Relaxed structures: Fm-3m NiSi2(110) on Fm-3m LiI(110)

4 cells of NiSi2(110) on 3 of LiI(110), with [1-10] along [1-1-2]; the film is strained by −3.8% and −3.8% in the plane and +3.7% along its normal. The learned potential PET-MAD placed the film on the substrate, for up to three pairs of terminations. DFT then relaxed up to 6 Å on each side of the interface, with the rest of the substrate held and the rest of the film rigid, and the same atoms of each slab alone.

The interface (27 I, 27 Li, 28 Ni and 56 Si atoms), relaxed in r2SCAN+rVV10:
138
Lattice="4.2215 5.9701 0 -8.443 5.9701 0 0 0 44.8" pbc="T T F"
I -4.214 2.985 6.759
I 0.007 2.985 6.759
I -4.214 8.955 6.759
Li 0.002 0.009 7.187
Li -4.22 5.979 7.187
Li 0.002 5.98 7.187
Li -2.101 2.995 8.683
Li -6.322 8.965 8.683
Li -2.101 8.965 8.683
I -6.33 5.973 8.968
I -2.108 5.973 8.968
I 2.113 5.973 8.968
I -0.002 2.979 11.012
I -4.223 8.949 11.012
I -0.002 8.949 11.012
Li 0.001 0.003 11.099
Li -4.221 5.973 11.099
Li 0.001 5.973 11.099
Li -2.111 2.985 13.097
Li 2.111 2.985 13.097
I -6.332 5.97 13.097
I -2.111 5.97 13.097
I 2.111 5.97 13.097
Li -2.111 8.955 13.097
Li 0 0 15.208
I -4.221 2.985 15.208
I 0 2.985 15.208
Li -4.221 5.97 15.208
Li 0 5.97 15.208
I -4.221 8.955 15.208
Li -2.111 2.985 17.319
Li 2.111 2.985 17.319
I -6.332 5.97 17.319
I -2.111 5.97 17.319
I 2.111 5.97 17.319
Li -2.111 8.955 17.319
I -4.219 2.99 19.269
Li 0.003 0.005 19.395
I -0.001 2.965 19.415
Li -4.197 5.978 19.408
Li -0.02 5.975 19.407
I -4.213 8.985 19.416
Li -2.124 3.059 21.35
Li -2.083 8.899 21.351
I -2.105 5.978 21.532
Li 2.115 2.994 21.585
I 2.082 5.859 21.555
I -6.288 6.098 21.557
I -4.213 2.99 23.134
Li 0.007 0.01 23.46
I -0.241 2.885 23.55
Li -4.28 5.762 23.636
Li 0.071 6.185 23.631
I -3.961 9.077 23.553
Ni -1.017 2.995 26.247
Ni -3.181 8.967 26.246
Si -3.239 2.304 26.328
Si -5.18 3.688 26.327
Si -7.426 5.324 26.326
Si -1.107 5.31 26.292
Si 3.229 6.639 26.328
Si -3.091 6.652 26.292
Si 1.193 3.726 26.364
Ni -5.26 5.972 26.395
Ni 1.063 5.99 26.394
Si -5.39 8.236 26.365
Si -0.018 2.277 28.178
Si -2.058 3.71 28.177
Si -2.139 8.252 28.176
Si -4.179 9.685 28.178
Si -4.245 5.255 28.275
Si 2.086 5.259 28.288
Ni -2.098 5.981 28.347
Si -6.283 6.702 28.289
Si 0.048 6.708 28.275
Ni -4.21 2.996 28.406
Ni -8.431 5.981 28.377
Ni -6.32 8.966 28.428
Ni -1.045 2.997 30.201
Si -1.075 5.254 30.247
Si -3.122 6.707 30.247
Ni -3.152 8.964 30.201
Si -1.016 0.739 30.262
Si -3.18 2.272 30.274
Si -5.238 3.719 30.274
Si 1.091 3.724 30.282
Si -7.402 5.252 30.261
Ni -5.261 5.978 30.27
Ni 1.064 5.983 30.269
Si -5.288 8.237 30.282
Si -0.022 2.273 32.207
Ni -4.21 2.994 32.206
Si -2.065 3.717 32.207
Si -4.243 5.258 32.207
Si 2.089 5.258 32.207
Ni -8.432 5.979 32.206
Ni -2.099 5.979 32.206
Si -6.286 6.702 32.207
Si 0.046 6.703 32.207
Si -2.132 8.243 32.207
Ni -6.321 8.964 32.206
Si -4.176 9.688 32.207
Si -1.021 0.742 34.139
Si -3.173 2.263 34.139
Ni -1.043 2.995 34.141
Si -5.242 3.727 34.139
Si 1.09 3.727 34.139
Si -7.394 5.248 34.139
Si -1.062 5.248 34.139
Ni -5.265 5.98 34.141
Ni 1.068 5.98 34.141
Si -3.132 6.712 34.139
Si -5.284 8.233 34.139
Ni -3.154 8.965 34.141
Ni -4.208 2.996 35.993
Ni -8.43 5.981 35.993
Ni -2.098 5.981 35.993
Ni -6.319 8.966 35.993
Si -0.012 2.269 36.145
Si -2.071 3.726 36.146
Si -4.233 5.254 36.145
Si 2.099 5.254 36.145
Si -6.293 6.711 36.146
Si 0.039 6.711 36.146
Si -2.123 8.239 36.145
Si -4.182 9.696 36.146
Ni -1.038 3.001 37.993
Ni -5.26 5.986 37.993
Ni 1.072 5.986 37.993
Ni -3.149 8.972 37.993
Si -0.962 0.707 38.1
Si -3.228 2.311 38.103
Si -5.183 3.692 38.1
Si 1.149 3.692 38.1
Si -7.449 5.295 38.103
Si -1.117 5.296 38.103
Si -3.072 6.677 38.1
Si -5.339 8.281 38.103

The strained slab of Fm-3m NiSi2(110) alone (28 Ni and 56 Si atoms), relaxed in r2SCAN+rVV10:
84
Lattice="4.2215 5.9701 0 -8.443 5.9701 0 0 0 25.6" pbc="T T F"
Si -0.961 0.696 6.897
Si -3.237 2.305 6.897
Si -5.183 3.681 6.897
Si 1.149 3.681 6.897
Si -7.458 5.29 6.897
Si -1.126 5.29 6.897
Si -3.072 6.666 6.897
Si -5.348 8.275 6.897
Ni -1.044 2.993 6.963
Ni -5.265 5.978 6.963
Ni 1.067 5.978 6.963
Ni -3.155 8.963 6.963
Si -0.021 2.27 8.828
Si -2.066 3.716 8.828
Si -4.243 5.255 8.828
Si 2.089 5.255 8.828
Si -6.288 6.701 8.828
Si 0.044 6.701 8.828
Si -2.132 8.24 8.828
Si -4.177 9.686 8.828
Ni -4.21 2.993 8.975
Ni -8.431 5.978 8.975
Ni -2.099 5.978 8.975
Ni -6.321 8.963 8.975
Ni -1.044 2.992 10.838
Ni -5.265 5.977 10.838
Ni 1.067 5.977 10.838
Ni -3.155 8.962 10.838
Si -1.017 0.735 10.853
Si -3.181 2.265 10.853
Si -5.239 3.72 10.853
Si 1.093 3.72 10.853
Si -7.403 5.25 10.853
Si -1.071 5.25 10.853
Si -3.128 6.705 10.853
Si -5.292 8.235 10.853
Si -0.023 2.27 12.8
Ni -4.211 2.991 12.8
Si -2.066 3.714 12.8
Si -4.244 5.255 12.8
Si 2.088 5.255 12.8
Ni -8.433 5.976 12.8
Ni -2.1 5.976 12.8
Si -6.287 6.699 12.8
Si 0.045 6.699 12.8
Si -2.133 8.24 12.8
Ni -6.322 8.961 12.8
Si -4.176 9.684 12.8
Si -1.022 0.739 14.733
Si -3.174 2.26 14.732
Ni -1.044 2.991 14.735
Si -5.243 3.724 14.733
Si 1.089 3.724 14.733
Si -7.395 5.245 14.732
Si -1.063 5.245 14.732
Ni -5.266 5.977 14.735
Ni 1.067 5.977 14.735
Si -3.133 6.709 14.733
Si -5.285 8.23 14.732
Ni -3.155 8.962 14.735
Ni -4.209 2.993 16.587
Ni -8.431 5.978 16.587
Ni -2.099 5.978 16.587
Ni -6.32 8.963 16.587
Si -0.013 2.266 16.738
Si -2.072 3.723 16.74
Si -4.234 5.251 16.738
Si 2.098 5.251 16.738
Si -6.294 6.708 16.74
Si 0.038 6.708 16.74
Si -2.124 8.236 16.738
Si -4.183 9.693 16.74
Ni -1.04 2.998 18.587
Ni -5.261 5.983 18.587
Ni 1.071 5.983 18.587
Ni -3.15 8.968 18.587
Si -0.962 0.704 18.693
Si -3.229 2.307 18.697
Si -5.184 3.689 18.693
Si 1.148 3.689 18.693
Si -7.45 5.292 18.697
Si -1.118 5.292 18.697
Si -3.073 6.674 18.693
Si -5.34 8.277 18.697
